Computed properties of VFe2 (Fd-3m)

VFe2 was modelled from WMn2 (Fd-3m; itself a constructed crystal) by replacing W by V, then replacing Mn by Fe.

We optimised the atoms and lattice with plane-wave PBEsol in VASP, keeping the symmetry. For comparison we relaxed it with the machine-learned potential MACE-MPA-0.

Computing times, on virtual CPUs of a shared Intel Xeon server
Method | k-points | One run
PBEsol (VASP) | 10×10×10 | not given
RPA@PBEsol (VASP) | n/a | not given
MACE-MPA-0 | n/a | under 1 s on 1 CPU
PBEsol+DMFT (w2dynamics) | 16×16×16 | 9.9 min on 8 CPUs
One run is the wall time to compute the 6-atom cell from scratch, at fixed geometry with those k-points, plus any analysis of its bands, orbitals and charges, which differs between methods. The RPA's time for a cell covers about twenty starts of its program, on the primitive cell and several k-meshes, which count as one run. DMFT's k-points and times are for primitive cells, which can have fewer atoms, and one run covers its bands and all the iterations of its loop.

Bulk VFe2 was computed with parallel spins. At its relaxed geometry under PBEsol, one antiparallel start ends about 25 meV per magnetic atom higher, and no other order was tried.

Formation energy (eV/atom): MACE-MPA-0 gives −0.029
Volume per atom (Å³): MACE-MPA-0 gives 12.06
Bulk modulus (GPa): MACE-MPA-0 gives 145

Dynamical mean-field theory (PBEsol+DMFT in w2dynamics; U = 6.6 eV and J = 0.82 eV on Fe d; U = 4.9 eV and J = 0.64 eV on V d) describes the paramagnet at 600 K. Such results depend on U and J. The paramagnet is a Fermi liquid. It has a mass enhancement of 1.7 and no large unscreened d moment.

At 0 K, MACE-MPA-0 finds no imaginary vibration in a supercell of 48 atoms. The RPA's numerical error is about 5 meV per atom in a crystal with a clear gap and 15 in one without (40 in a magnetic metal), or at times three times that, so it doesn't resolve smaller differences. Its formation energies count from magnetic elements whose own energies can be 0.1 to 0.2 eV per atom off. In RPA@PBEsol (VASP), at the PBEsol geometry and so with some strain energy, this crystal's formation energy from the elements is 0.084 eV/atom.

The crystal is cubic (Fd-3m). Its primitive cell in POSCAR format:
VFe2
1.0
0 3.2286 3.2286
3.2286 0 3.2286
3.2286 3.2286 0
Fe V
4 2
Direct
0.125 0.125 0.125
0.625 0.125 0.125
0.125 0.125 0.625
0.125 0.625 0.125
0.75 0.75 0.75
0.5 0.5 0.5